Relaxed structures: P63mc InN(11-20) on Pnnm FeSe2(101)

1 cell of InN(11-20) on 1 of FeSe2(101), with [0001] along [010]; the film is strained by +0.4% and −2.8% in the plane and +1.4% along its normal. The learned potential PET-MAD placed the film on the substrate, for up to three pairs of terminations. DFT then relaxed up to 6 Å on each side of the interface, with the rest of the substrate held and the rest of the film rigid, and the same atoms of each slab alone.

The interface (16 Fe, 26 In, 26 N and 32 Se atoms), relaxed in r2SCAN+rVV10:
100
Lattice="5.745 0 0 0 5.9593 0 0 0 57.6" pbc="T T F"
Se 2.106 2.134 6.548
Se 0.755 5.115 6.546
Fe 2.791 0.012 7.272
Fe 0.078 2.991 7.27
Se 4.98 0.79 7.647
Se 3.631 3.77 7.645
Se 2.111 0.094 9.396
Se 0.758 3.074 9.395
Fe 0.002 0.926 9.957
Fe 2.87 3.907 9.957
Se 3.629 1.742 10.57
Se 4.986 4.72 10.571
Se 0.75 0.949 12.205
Se 2.122 3.929 12.205
Fe 2.873 1.764 12.815
Fe 0 4.744 12.815
Se 4.995 2.579 13.425
Se 3.623 5.559 13.425
Se 2.122 1.788 15.064
Se 0.75 4.768 15.064
Fe 0 2.603 15.674
Fe 2.873 5.583 15.674
Se 4.995 0.439 16.284
Se 3.623 3.418 16.284
Se 0.75 2.627 17.923
Se 2.122 5.607 17.923
Fe 0 0.463 18.533
Fe 2.873 3.442 18.533
Se 3.623 1.278 19.143
Se 4.995 4.257 19.143
Se 0.75 0.487 20.782
Se 2.122 3.466 20.782
Fe 2.873 1.302 21.392
Fe 0 4.281 21.392
Se 4.995 2.117 22.002
Se 3.623 5.096 22.002
Se 2.123 1.318 23.639
Se 0.754 4.297 23.633
Fe 0.004 2.134 24.245
Fe 2.869 5.103 24.239
Se 3.61 2.957 24.855
Se 5.016 5.936 24.852
Se 0.775 2.192 26.514
Se 2.095 5.131 26.509
Fe 5.705 0.057 27.121
Fe 2.922 2.974 27.107
Se 3.595 0.785 27.518
Se 5.02 3.87 27.564
N 0.08 0.597 29.381
N 2.856 2.851 29.459
In 2.134 0.853 29.712
In 4.986 2.548 29.776
In 5.094 5.648 31.239
In 2.202 3.743 31.285
N 0.054 3.644 31.395
N 2.946 5.748 31.364
N 0.042 0.665 33.071
In 2.205 0.731 33.142
N 2.912 2.758 33.096
In 5.07 2.692 33.163
N 0.056 3.681 34.907
In 2.219 3.692 34.908
N 2.93 5.717 34.908
In 5.092 5.706 34.907
N 0.056 0.701 36.702
In 2.219 0.713 36.703
N 2.93 2.737 36.703
In 5.092 2.726 36.702
N 0.056 3.681 38.496
In 2.219 3.692 38.498
N 2.93 5.717 38.497
In 5.092 5.706 38.497
N 0.056 0.701 40.291
In 2.219 0.713 40.292
N 2.93 2.737 40.292
In 5.092 2.726 40.291
N 0.056 3.681 42.086
In 2.219 3.692 42.087
N 2.93 5.717 42.087
In 5.092 5.706 42.086
N 0.056 0.701 43.88
In 2.219 0.713 43.881
N 2.93 2.737 43.881
In 5.092 2.726 43.88
N 0.056 3.681 45.675
In 2.219 3.692 45.676
N 2.93 5.717 45.676
In 5.092 5.706 45.675
In 2.212 0.722 47.444
In 5.083 2.714 47.443
N 0.048 0.688 47.478
N 2.92 2.749 47.477
N 0.06 3.666 49.256
In 2.22 3.72 49.296
N 2.933 5.73 49.257
In 5.092 5.676 49.297
In 2.074 0.909 50.846
In 4.946 2.525 50.843
N 0.051 0.644 51.093
N 2.923 2.79 51.09

The strained slab of P63mc InN(11-20) alone (26 In and 26 N atoms), relaxed in r2SCAN+rVV10:
52
Lattice="5.745 0 0 0 5.9593 0 0 0 35.84" pbc="T T F"
N 0.061 0.627 7.12
N 2.933 2.761 7.121
In 2.096 0.869 7.346
In 4.969 2.519 7.346
In 2.238 3.689 8.918
In 5.111 5.659 8.917
N 0.081 3.648 8.953
N 2.953 5.7 8.953
N 0.071 0.665 10.74
N 2.943 2.725 10.741
In 2.234 0.697 10.76
In 5.106 2.692 10.76
N 0.078 3.657 12.536
In 2.241 3.668 12.537
N 2.952 5.693 12.537
In 5.113 5.682 12.536
N 0.078 0.677 14.331
In 2.241 0.689 14.332
N 2.952 2.714 14.332
In 5.113 2.702 14.331
N 0.078 3.657 16.125
In 2.241 3.668 16.126
N 2.952 5.693 16.126
In 5.113 5.682 16.125
N 0.078 0.677 17.92
In 2.241 0.689 17.921
N 2.952 2.714 17.921
In 5.113 2.702 17.92
N 0.078 3.657 19.715
In 2.241 3.668 19.716
N 2.952 5.693 19.716
In 5.113 5.682 19.715
N 0.078 0.677 21.509
In 2.241 0.689 21.51
N 2.952 2.714 21.51
In 5.113 2.702 21.509
N 0.078 3.657 23.304
In 2.241 3.668 23.305
N 2.952 5.693 23.305
In 5.113 5.682 23.304
N 0.07 0.664 25.107
In 2.234 0.699 25.073
N 2.942 2.726 25.106
In 5.105 2.691 25.072
N 0.082 3.642 26.885
In 2.242 3.697 26.925
N 2.955 5.706 26.886
In 5.114 5.652 26.926
In 2.096 0.885 28.475
In 4.968 2.501 28.472
N 0.072 0.62 28.722
N 2.945 2.766 28.719
